Relaxed point defects in MgAg4In (C2/m)

Each is one defect in a periodic cell, named by the atoms that it adds and removes. Nearby atoms may have rearranged, and its site needn't be the most stable one. Unless it was free, the lattice is the bulk crystal's, which may come from another functional.

One Mg vacancy (Ag32In8Mg7), relaxed in r2SCAN:
47
Lattice="9.76 0 -0.2601 3.7202 0 9.5529 -4.88 -9.2731 0.1301" pbc="T T T"
Ag 4.88 -6.073 -0.13
Mg 2.44 -4.637 -0.065
Ag 4.88 -2.993 -0.13
Mg 4.88 0 -0.13
Ag 0 -6.28 0
Ag 0 -3.2 0
Ag 2.347 -1.529 -0.042
Ag -2.533 -7.744 0.088
Mg -2.44 -4.637 0.065
Ag 9.454 -1.497 2.005
Ag 4.574 -7.776 2.135
Ag 6.966 -6.183 2.226
Ag 7.046 -3.068 2.201
In 7.002 0 2.203
Ag 2.166 -6.205 2.331
In 4.568 -4.565 2.301
Ag 4.557 -1.535 2.346
In -0.312 -4.708 2.431
Ag 2.086 -3.09 2.356
In 2.111 0 2.354
Ag -0.323 -7.738 2.476
Ag 9.199 -3.059 4.503
Mg 9.191 0 4.499
Ag 6.74 -7.718 4.646
Ag 4.319 -6.214 4.633
Mg 6.74 -4.606 4.646
Ag 6.74 -1.553 4.646
Ag 1.86 -7.72 4.776
Mg 1.86 -4.667 4.776
Ag 4.282 -3.059 4.79
Ag 1.86 -1.555 4.776
Mg 4.289 0 4.793
Ag -0.598 -6.214 4.92
Ag 8.924 -1.535 6.947
In 11.37 0 6.939
In 8.913 -4.565 6.992
Ag 4.044 -7.738 7.077
Ag 6.515 -6.183 7.067
In 4.033 -4.708 7.122
Ag 6.434 -3.068 7.092
In 6.478 0 7.09
Ag 1.554 -6.205 7.222
Ag 1.635 -3.09 7.197
Ag 4.026 -1.497 7.288
Ag -0.854 -7.776 7.418
Ag 11.133 -1.529 9.335
Ag 6.253 -7.744 9.465

One Ag vacancy (Ag31In8Mg8), relaxed in r2SCAN:
47
Lattice="9.76 0 -0.2601 3.7202 0 9.5529 -4.88 -9.2731 0.1301" pbc="T T T"
Mg 7.229 -4.65 -0.155
Mg 4.779 -9.185 0.011
Ag 4.787 -6.209 -0.021
Mg 2.383 -4.619 -0.05
Ag -0.082 -3.111 0.006
Ag 2.333 -1.524 -0.043
Ag -2.528 -7.704 0.068
Ag 7.03 -3.071 2.223
Ag 9.47 -1.586 2.161
In 2.224 -9.198 2.317
Ag 2.28 -6.242 2.326
Ag 6.9 -6.242 2.255
In 4.59 -4.564 2.291
Ag 4.59 -1.477 2.291
Ag -0.29 -7.696 2.421
In -0.29 -4.694 2.421
Ag 2.15 -3.071 2.358
In -2.804 -9.198 2.525
Mg 4.401 -9.185 4.571
Ag 4.393 -6.209 4.602
Mg 6.797 -4.619 4.631
Ag 9.262 -3.111 4.576
Ag 6.847 -1.524 4.625
Ag 6.838 -7.689 4.712
Mg 1.951 -4.65 4.736
Ag 4.374 -3.003 4.73
Ag 1.948 -7.704 4.774
Ag 1.902 -1.544 4.777
Mg -0.519 -9.253 4.856
Ag -0.5 -6.193 4.886
Ag 8.902 -1.507 6.935
In 11.33 -0.003 6.937
In 8.878 -4.621 7.033
Ag 4.019 -7.711 7.058
Ag 6.45 -6.132 7.067
In 4.022 -4.621 7.101
Ag 6.45 -3.055 7.067
In 1.57 -9.257 7.197
Ag 1.57 -6.155 7.197
Ag 1.57 -3.102 7.197
Ag 3.999 -1.507 7.2
Ag -0.879 -7.711 7.337
Ag 6.062 -7.689 9.422
Ag 8.526 -3.003 9.404
Ag 10.998 -1.544 9.357
Mg 3.659 -9.253 9.538
Ag 3.641 -6.193 9.508

One In vacancy (Ag32In7Mg8), relaxed in r2SCAN:
47
Lattice="9.76 0 -0.2601 3.7202 0 9.5529 -4.88 -9.2731 0.1301" pbc="T T T"
Mg 7.235 -4.655 -0.165
Ag 7.233 -1.62 -0.186
Ag 4.782 -6.17 -0.072
Ag 4.753 -3.123 -0.066
Mg 4.798 -0.016 -0.104
Mg 4.75 -9.237 -0.028
Ag 2.315 -7.709 0.032
Ag -0.056 -3.117 0.03
Ag 2.331 -1.513 -0.014
Ag -2.533 -7.722 0.076
Mg 2.342 -4.747 0.216
Ag 6.778 -3.161 2.231
Ag 9.196 -1.585 2.169
Ag 4.124 -7.542 2.342
Ag 6.718 -6.185 2.253
Ag 4.33 -1.575 2.308
In 6.79 -0.057 2.265
Ag -0.46 -7.674 2.413
In -0.417 -4.742 2.439
Ag 4.297 -4.622 2.363
Ag 1.895 -3.009 2.396
In -2.983 -9.191 2.561
Mg 2.136 -4.767 4.546
Mg 6.949 -4.635 4.649
Ag 9.495 -3.126 4.577
Mg 4.509 -9.269 4.666
Ag 2.121 -7.694 4.71
Ag 6.995 -7.694 4.732
Ag 4.524 -3.082 4.737
Ag 7.012 -1.637 4.678
Mg -0.339 -9.256 4.816
Ag 4.582 -6.184 4.763
Ag 2.125 -1.524 4.821
Ag -0.328 -6.21 4.899
In 8.946 -4.636 7.029
Ag 8.967 -1.587 7.007
In 11.379 -0.01 6.984
Ag 4.083 -7.761 7.143
In 4.083 -4.635 7.148
In 6.531 -0.019 7.057
Ag 1.638 -6.186 7.158
Ag 6.512 -6.171 7.171
Ag 1.662 -3.144 7.164
Ag 6.497 -3.116 7.171
Ag 4.074 -1.523 7.185
Ag -0.801 -7.754 7.319
Ag 3.605 -6.21 9.514
